Relaxed structures from a DFT study of MeSO3H adsorbed on β-Si3N4(0001) with 6.0 F and 6.0 NH per nm²

They can include metastable forms and reference structures, such as a clean host or a free molecule. Learned potentials proposed many of the starting structures, and made any amorphous part.

A slab (CF9H31N60O3SSi45), relaxed in r2SCAN+rVV10 with the first 60 atoms held:
150
Lattice="13.1581 0 0 -6.5791 11.3953 0 0 0 29" pbc="T T F"
H 10.907 0.976 5
H 6.859 1.361 5
H 1.971 1.461 5
H 4.328 4.775 5
H 0.28 5.159 5
H 8.55 5.26 5
H -2.251 8.573 5
H 6.859 8.957 5
H 1.971 9.058 5
H 4.546 1.866 5.36
H -0.657 2.727 5.36
H 9.268 3.005 5.359
H -2.033 5.664 5.36
H 5.922 6.525 5.36
H 2.689 6.803 5.359
H 4.546 9.463 5.36
H -0.657 10.323 5.36
H -3.89 10.602 5.359
N 8.772 0 6.197
Si 10.487 0.212 6.197
Si 7.731 1.379 6.197
Si 1.52 2.207 6.197
N -0.203 2.392 6.197
N 4.609 2.426 6.197
N 8.752 2.779 6.197
N 2.193 3.798 6.197
Si 3.908 4.011 6.197
Si 1.152 5.177 6.197
Si 8.099 6.006 6.197
N -1.97 6.225 6.197
N 6.376 6.191 6.197
N 2.173 6.577 6.197
N -4.386 7.597 6.197
Si -2.672 7.809 6.197
Si 7.731 8.975 6.197
Si 1.52 9.804 6.197
N -0.203 9.989 6.197
N 4.609 10.023 6.197
N -4.406 10.375 6.197
N 4.386 0 7.649
N 10.985 1.02 7.649
N 1.97 1.372 7.649
N 6.782 1.406 7.649
Si 5.059 1.591 7.649
Si -1.152 2.42 7.649
Si 9.251 3.586 7.649
N -2.193 3.799 7.649
N 4.406 4.818 7.649
N 0.203 5.205 7.649
N 8.549 5.171 7.649
Si -1.52 5.389 7.649
Si 5.427 6.218 7.649
Si 2.672 7.384 7.649
N 4.386 7.597 7.649
N -2.173 8.617 7.649
N 1.97 8.969 7.649
N 6.782 9.003 7.649
Si 5.059 9.188 7.649
Si -1.152 10.017 7.649
Si -3.908 11.183 7.649
N 8.772 0.003 9.107
Si 10.49 0.203 9.094
Si 7.739 1.389 9.094
Si 1.507 2.209 9.095
N -0.219 2.384 9.103
N 4.622 2.414 9.106
N 8.753 2.797 9.101
N 2.191 3.797 9.103
Si 3.907 3.997 9.091
Si 1.158 5.184 9.094
Si 8.088 6.009 9.091
N -1.958 6.214 9.103
N 6.361 6.184 9.102
N 2.175 6.592 9.102
N -4.385 7.596 9.107
Si -2.667 7.798 9.094
Si 7.741 8.983 9.092
Si 1.509 9.81 9.092
N -0.22 9.986 9.106
N 4.622 10.014 9.102
N -4.401 10.392 9.106
N 10.96 1.02 10.543
N 1.981 1.399 10.544
N 6.8 1.39 10.547
N 4.37 4.821 10.535
N 0.216 5.178 10.54
N 8.562 5.191 10.543
N -2.205 8.618 10.543
N 1.992 8.998 10.536
N 6.796 8.967 10.536
Si 5.08 1.591 10.575
Si -1.161 2.407 10.573
Si 9.251 3.601 10.565
N -2.192 3.797 10.645
Si -1.502 5.384 10.569
Si 5.406 6.203 10.559
Si 2.663 7.404 10.565
Si 5.079 9.178 10.562
Si -1.165 10.002 10.574
Si -3.917 11.204 10.574
N 4.386 0.002 10.675
N 4.383 7.596 10.654
N 4.61 2.5 11.95
N 6.421 6.168 11.936
N -1.984 6.275 11.949
N 2.122 6.546 11.94
N -0.141 9.956 11.947
N 4.608 10.073 11.939
N -4.468 10.34 11.947
Si 10.476 0.21 11.982
Si 7.748 1.363 11.985
Si 1.529 2.226 11.989
N -0.155 2.378 11.957
N 8.73 2.742 11.952
Si 3.88 4.028 11.983
Si 1.151 5.161 11.987
Si 8.101 6.028 11.968
Si -2.688 7.811 11.986
Si 7.728 8.95 11.982
Si 1.545 9.818 11.982
N 8.779 0 12.138
N 2.19 3.802 12.135
N 8.771 7.593 12.141
H 9.345 2.927 12.742
H 4.602 1.965 12.809
H -0.623 2.728 12.791
H -1.963 5.713 12.797
H 5.952 6.409 12.8
H 2.543 6.845 12.811
H 4.643 9.552 12.806
H -0.609 10.184 12.816
H -4.038 10.632 12.816
F 10.947 0.997 13.283
F 2.044 1.4 13.252
F 6.798 1.352 13.27
F 4.35 4.87 13.253
F 0.216 5.173 13.269
F 8.517 5.221 13.297
F -2.231 8.653 13.26
F 6.771 8.925 13.258
F 2.041 8.998 13.257
O 10.907 3.766 13.91
H 9.337 5.378 14.885
H 8.56 2.736 15.081
S 10.654 3.797 15.333
H 9.889 1.604 15.475
C 9.44 2.569 15.702
O 9.893 5.15 15.655
O -1.426 3.703 16.254
H 9.192 2.645 16.758

A slab (CF9H31N60O3SSi45), relaxed in r2SCAN+rVV10 with the first 60 atoms held:
150
Lattice="13.1581 0 0 -6.5791 11.3953 0 0 0 29" pbc="T T F"
H 10.907 0.976 5
H 6.859 1.361 5
H 1.971 1.461 5
H 4.328 4.775 5
H 0.28 5.159 5
H 8.55 5.26 5
H -2.251 8.573 5
H 6.859 8.957 5
H 1.971 9.058 5
H 4.546 1.866 5.36
H -0.657 2.727 5.36
H 9.268 3.005 5.359
H -2.033 5.664 5.36
H 5.922 6.525 5.36
H 2.689 6.803 5.359
H 4.546 9.463 5.36
H -0.657 10.323 5.36
H -3.89 10.602 5.359
N 8.772 0 6.197
Si 10.487 0.212 6.197
Si 7.731 1.379 6.197
Si 1.52 2.207 6.197
N -0.203 2.392 6.197
N 4.609 2.426 6.197
N 8.752 2.779 6.197
N 2.193 3.798 6.197
Si 3.908 4.011 6.197
Si 1.152 5.177 6.197
Si 8.099 6.006 6.197
N -1.97 6.225 6.197
N 6.376 6.191 6.197
N 2.173 6.577 6.197
N -4.386 7.597 6.197
Si -2.672 7.809 6.197
Si 7.731 8.975 6.197
Si 1.52 9.804 6.197
N -0.203 9.989 6.197
N 4.609 10.023 6.197
N -4.406 10.375 6.197
N 4.386 0 7.649
N 10.985 1.02 7.649
N 1.97 1.372 7.649
N 6.782 1.406 7.649
Si 5.059 1.591 7.649
Si -1.152 2.42 7.649
Si 9.251 3.586 7.649
N -2.193 3.799 7.649
N 4.406 4.818 7.649
N 0.203 5.205 7.649
N 8.549 5.171 7.649
Si -1.52 5.389 7.649
Si 5.427 6.218 7.649
Si 2.672 7.384 7.649
N 4.386 7.597 7.649
N -2.173 8.617 7.649
N 1.97 8.969 7.649
N 6.782 9.003 7.649
Si 5.059 9.188 7.649
Si -1.152 10.017 7.649
Si -3.908 11.183 7.649
N 8.771 0.003 9.105
Si 10.489 0.204 9.095
Si 7.739 1.389 9.094
Si 1.507 2.209 9.094
N -0.219 2.385 9.103
N 4.621 2.414 9.106
N 8.752 2.797 9.101
N 2.191 3.797 9.104
Si 3.907 3.998 9.091
Si 1.159 5.184 9.094
Si 8.088 6.007 9.093
N -1.958 6.214 9.101
N 6.361 6.184 9.102
N 2.175 6.592 9.102
N -4.385 7.595 9.109
Si -2.667 7.797 9.094
Si 7.741 8.982 9.092
Si 1.509 9.81 9.092
N -0.221 9.985 9.106
N 4.622 10.014 9.102
N -4.4 10.391 9.107
N 10.957 1.021 10.541
N 1.984 1.399 10.543
N 6.8 1.391 10.546
N 4.369 4.823 10.535
N 0.215 5.181 10.542
N 8.558 5.189 10.545
N -2.2 8.614 10.546
N 1.99 8.998 10.536
N 6.796 8.967 10.537
Si 5.081 1.591 10.575
Si -1.162 2.405 10.572
Si 9.248 3.598 10.569
N 10.965 3.796 10.644
Si -1.503 5.381 10.565
Si 5.405 6.205 10.559
Si 2.665 7.406 10.563
Si 5.079 9.183 10.565
Si -1.163 10.001 10.575
Si -3.915 11.204 10.574
N 4.388 0.001 10.675
N 4.385 7.598 10.655
N 4.609 2.501 11.948
N 6.418 6.168 11.938
N -1.991 6.267 11.946
N 2.127 6.546 11.938
N -0.142 9.954 11.949
N 4.61 10.079 11.941
N -4.465 10.339 11.947
Si 10.475 0.216 11.986
Si 7.745 1.359 11.987
Si 1.529 2.225 11.988
N -0.153 2.377 11.953
N 8.726 2.74 11.958
Si 3.881 4.028 11.982
Si 1.155 5.163 11.984
Si 8.098 6.027 11.97
Si -2.69 7.805 11.984
Si 7.729 8.951 11.982
Si 1.546 9.818 11.982
N 8.778 -0.001 12.134
N 2.189 3.803 12.137
N 8.77 7.593 12.141
H 9.352 2.894 12.746
H 4.622 1.973 12.812
H -0.63 2.691 12.796
H -2.052 5.665 12.763
H 5.951 6.423 12.799
H 2.559 6.839 12.805
H 4.651 9.563 12.811
H -0.602 10.222 12.81
H -4.047 10.642 12.818
F 10.941 1.023 13.27
F 6.777 1.335 13.256
F 2.042 1.401 13.253
F 4.347 4.87 13.255
F 0.236 5.191 13.284
F 8.525 5.228 13.299
F -2.229 8.629 13.272
F 6.773 8.925 13.258
F 2.04 8.993 13.255
O -2.207 3.837 13.87
H 8.753 4.295 14.861
H -2.532 6.315 15.184
S 10.789 3.963 15.3
H -0.874 5.731 15.512
O 9.235 3.907 15.614
C -1.929 5.61 15.755
O -1.742 3.036 16.176
H -2.101 5.727 16.822

A slab (CF9H31N60O3SSi45), relaxed in r2SCAN+rVV10 with the first 60 atoms held:
150
Lattice="13.1581 0 0 -6.5791 11.3953 0 0 0 29" pbc="T T F"
H 10.907 0.976 5
H 6.859 1.361 5
H 1.971 1.461 5
H 4.328 4.775 5
H 0.28 5.159 5
H 8.55 5.26 5
H -2.251 8.573 5
H 6.859 8.957 5
H 1.971 9.058 5
H 4.546 1.866 5.36
H -0.657 2.727 5.36
H 9.268 3.005 5.359
H -2.033 5.664 5.36
H 5.922 6.525 5.36
H 2.689 6.803 5.359
H 4.546 9.463 5.36
H -0.657 10.323 5.36
H -3.89 10.602 5.359
N 8.772 0 6.197
Si 10.487 0.212 6.197
Si 7.731 1.379 6.197
Si 1.52 2.207 6.197
N -0.203 2.392 6.197
N 4.609 2.426 6.197
N 8.752 2.779 6.197
N 2.193 3.798 6.197
Si 3.908 4.011 6.197
Si 1.152 5.177 6.197
Si 8.099 6.006 6.197
N -1.97 6.225 6.197
N 6.376 6.191 6.197
N 2.173 6.577 6.197
N -4.386 7.597 6.197
Si -2.672 7.809 6.197
Si 7.731 8.975 6.197
Si 1.52 9.804 6.197
N -0.203 9.989 6.197
N 4.609 10.023 6.197
N -4.406 10.375 6.197
N 4.386 0 7.649
N 10.985 1.02 7.649
N 1.97 1.372 7.649
N 6.782 1.406 7.649
Si 5.059 1.591 7.649
Si -1.152 2.42 7.649
Si 9.251 3.586 7.649
N -2.193 3.799 7.649
N 4.406 4.818 7.649
N 0.203 5.205 7.649
N 8.549 5.171 7.649
Si -1.52 5.389 7.649
Si 5.427 6.218 7.649
Si 2.672 7.384 7.649
N 4.386 7.597 7.649
N -2.173 8.617 7.649
N 1.97 8.969 7.649
N 6.782 9.003 7.649
Si 5.059 9.188 7.649
Si -1.152 10.017 7.649
Si -3.908 11.183 7.649
N 8.769 0 9.109
Si 10.487 0.2 9.092
Si 7.737 1.387 9.093
Si 1.511 2.209 9.094
N -0.218 2.386 9.102
N 4.625 2.417 9.102
N 8.754 2.795 9.102
N 2.195 3.798 9.105
Si 3.913 3.998 9.095
Si 1.163 5.183 9.092
Si 8.087 6.013 9.091
N -1.957 6.215 9.102
N 6.359 6.186 9.106
N 2.179 6.593 9.106
N -4.386 7.599 9.104
Si -2.669 7.8 9.094
Si 7.739 8.986 9.094
Si 1.507 9.806 9.094
N -0.219 9.983 9.101
N 4.619 10.01 9.107
N -4.404 10.392 9.103
N 10.947 1.026 10.537
N 1.985 1.396 10.541
N 6.794 1.389 10.546
N 4.383 4.811 10.546
N 0.218 5.173 10.536
N 8.572 5.2 10.534
N -2.2 8.618 10.541
N 1.981 8.994 10.545
N 6.799 8.978 10.543
N 4.384 0.001 10.645
Si 5.071 1.587 10.57
Si -1.166 2.405 10.565
Si 9.25 3.612 10.559
Si -1.498 5.384 10.563
Si 5.417 6.199 10.575
Si 2.664 7.402 10.574
Si 5.081 9.183 10.573
Si -1.167 10.006 10.564
Si -3.915 11.199 10.572
N -2.191 3.799 10.655
N 4.386 7.595 10.675
N -0.155 2.363 11.941
N 8.712 2.753 11.938
N 6.44 6.153 11.948
N -1.973 6.28 11.938
N 2.112 6.541 11.949
N -0.157 9.985 11.946
N 4.607 10.092 11.947
Si 10.466 0.227 11.982
Si 7.75 1.369 11.97
Si 1.529 2.216 11.986
N 4.59 2.468 11.958
Si 3.884 4.008 11.988
Si 1.15 5.147 11.982
Si 8.127 6.02 11.982
Si -2.686 7.813 11.984
Si 7.741 8.958 11.988
Si 1.525 9.823 11.983
N -4.443 10.339 11.954
N 8.77 0.004 12.14
N 2.19 3.794 12.135
N -4.381 7.598 12.136
H 4.413 1.85 12.748
H -0.623 2.586 12.811
H 9.167 3.031 12.799
H -1.933 5.76 12.805
H 5.977 6.405 12.812
H 2.575 6.805 12.81
H 4.659 9.579 12.818
H -0.648 10.341 12.762
H -3.935 10.596 12.797
F 10.922 1.067 13.258
F 1.995 1.407 13.27
F 6.846 1.4 13.3
F 4.348 4.858 13.256
F 0.189 5.132 13.255
F 8.623 5.195 13.254
F -2.202 8.596 13.283
F 6.771 8.926 13.253
F 2.009 9.011 13.271
O -2.14 11.388 13.881
H 5.946 1.66 14.875
H 0.206 10.431 15.13
S 4.659 0.046 15.309
H -1.108 9.267 15.463
O 5.381 1.421 15.633
C -0.692 10.241 15.716
O -3.016 11.335 16.206
H -0.484 10.313 16.781

A slab (CF9H31N60O3SSi45), relaxed in r2SCAN+rVV10 with the first 60 atoms held:
150
Lattice="13.1581 0 0 -6.5791 11.3953 0 0 0 29" pbc="T T F"
H 10.907 0.976 5
H 6.859 1.361 5
H 1.971 1.461 5
H 4.328 4.775 5
H 0.28 5.159 5
H 8.55 5.26 5
H -2.251 8.573 5
H 6.859 8.957 5
H 1.971 9.058 5
H 4.546 1.866 5.36
H -0.657 2.727 5.36
H 9.268 3.005 5.359
H -2.033 5.664 5.36
H 5.922 6.525 5.36
H 2.689 6.803 5.359
H 4.546 9.463 5.36
H -0.657 10.323 5.36
H -3.89 10.602 5.359
N 8.772 0 6.197
Si 10.487 0.212 6.197
Si 7.731 1.379 6.197
Si 1.52 2.207 6.197
N -0.203 2.392 6.197
N 4.609 2.426 6.197
N 8.752 2.779 6.197
N 2.193 3.798 6.197
Si 3.908 4.011 6.197
Si 1.152 5.177 6.197
Si 8.099 6.006 6.197
N -1.97 6.225 6.197
N 6.376 6.191 6.197
N 2.173 6.577 6.197
N -4.386 7.597 6.197
Si -2.672 7.809 6.197
Si 7.731 8.975 6.197
Si 1.52 9.804 6.197
N -0.203 9.989 6.197
N 4.609 10.023 6.197
N -4.406 10.375 6.197
N 4.386 0 7.649
N 10.985 1.02 7.649
N 1.97 1.372 7.649
N 6.782 1.406 7.649
Si 5.059 1.591 7.649
Si -1.152 2.42 7.649
Si 9.251 3.586 7.649
N -2.193 3.799 7.649
N 4.406 4.818 7.649
N 0.203 5.205 7.649
N 8.549 5.171 7.649
Si -1.52 5.389 7.649
Si 5.427 6.218 7.649
Si 2.672 7.384 7.649
N 4.386 7.597 7.649
N -2.173 8.617 7.649
N 1.97 8.969 7.649
N 6.782 9.003 7.649
Si 5.059 9.188 7.649
Si -1.152 10.017 7.649
Si -3.908 11.183 7.649
N 8.774 -0.001 9.105
Si 10.491 0.201 9.094
Si 7.741 1.385 9.092
Si 1.509 2.214 9.091
N -0.22 2.388 9.105
N 4.622 2.417 9.102
N 8.757 2.795 9.105
N 2.193 3.801 9.105
Si 3.91 4.001 9.094
Si 1.16 5.187 9.094
Si 8.086 6.008 9.093
N -1.959 6.212 9.106
N 6.36 6.183 9.1
N 2.175 6.594 9.103
N 8.77 7.596 9.107
Si -2.671 7.797 9.092
Si 7.737 8.983 9.094
Si 1.511 9.806 9.095
N -0.218 9.983 9.102
N 4.624 10.014 9.103
N -4.404 10.391 9.102
N 10.957 1.019 10.543
N 1.994 1.402 10.535
N 6.796 1.375 10.536
N 4.38 4.819 10.542
N 0.219 5.179 10.543
N 8.559 5.195 10.545
N -2.21 8.623 10.536
N 1.987 8.993 10.542
N 6.794 8.979 10.543
Si 5.08 1.585 10.563
Si -1.163 2.402 10.573
Si 9.243 3.603 10.573
Si -1.498 5.386 10.573
Si 5.413 6.208 10.563
Si 2.666 7.401 10.572
N 4.386 7.598 10.646
Si 5.074 9.185 10.571
Si -1.166 10.003 10.564
Si -3.911 11.205 10.562
N 4.387 0 10.657
N -2.193 3.798 10.675
N -0.139 2.355 11.947
N 4.607 2.482 11.939
N 8.689 2.744 11.948
N 6.425 6.185 11.944
N -1.971 6.296 11.947
N -0.152 9.962 11.94
N -4.453 10.348 11.94
Si 10.467 0.213 11.986
Si 7.73 1.349 11.981
Si 1.549 2.222 11.981
Si 3.894 4.015 11.985
Si 1.161 5.159 11.987
Si 8.108 6.027 11.981
N 2.133 6.542 11.952
Si -2.694 7.826 11.981
Si 7.737 8.964 11.981
Si 1.532 9.814 11.986
N 4.6 10.075 11.954
N 2.199 3.8 12.137
N -4.388 7.602 12.14
N 2.192 11.392 12.136
H 5.948 6.592 12.744
H 4.632 1.956 12.803
H -0.603 2.605 12.811
H 9.159 3.004 12.806
H -1.925 5.779 12.816
H 2.644 6.795 12.794
H 4.532 9.496 12.787
H -0.622 10.188 12.807
H -4.022 10.643 12.806
F 10.922 1.066 13.257
F 6.772 1.333 13.258
F 2.045 1.4 13.255
F 4.38 4.795 13.286
F 0.192 5.128 13.254
F 8.589 5.212 13.27
F -2.233 8.662 13.26
F 1.984 9.01 13.28
F 6.82 8.969 13.286
O 4.4 7.578 13.861
H 6.041 5.622 15.07
H 6.885 7.206 15.093
S 4.558 7.393 15.276
C 6.106 6.599 15.55
O 4.828 8.846 15.889
O 3.524 6.772 16.042
H 6.262 6.494 16.621
H 4.242 8.956 16.651
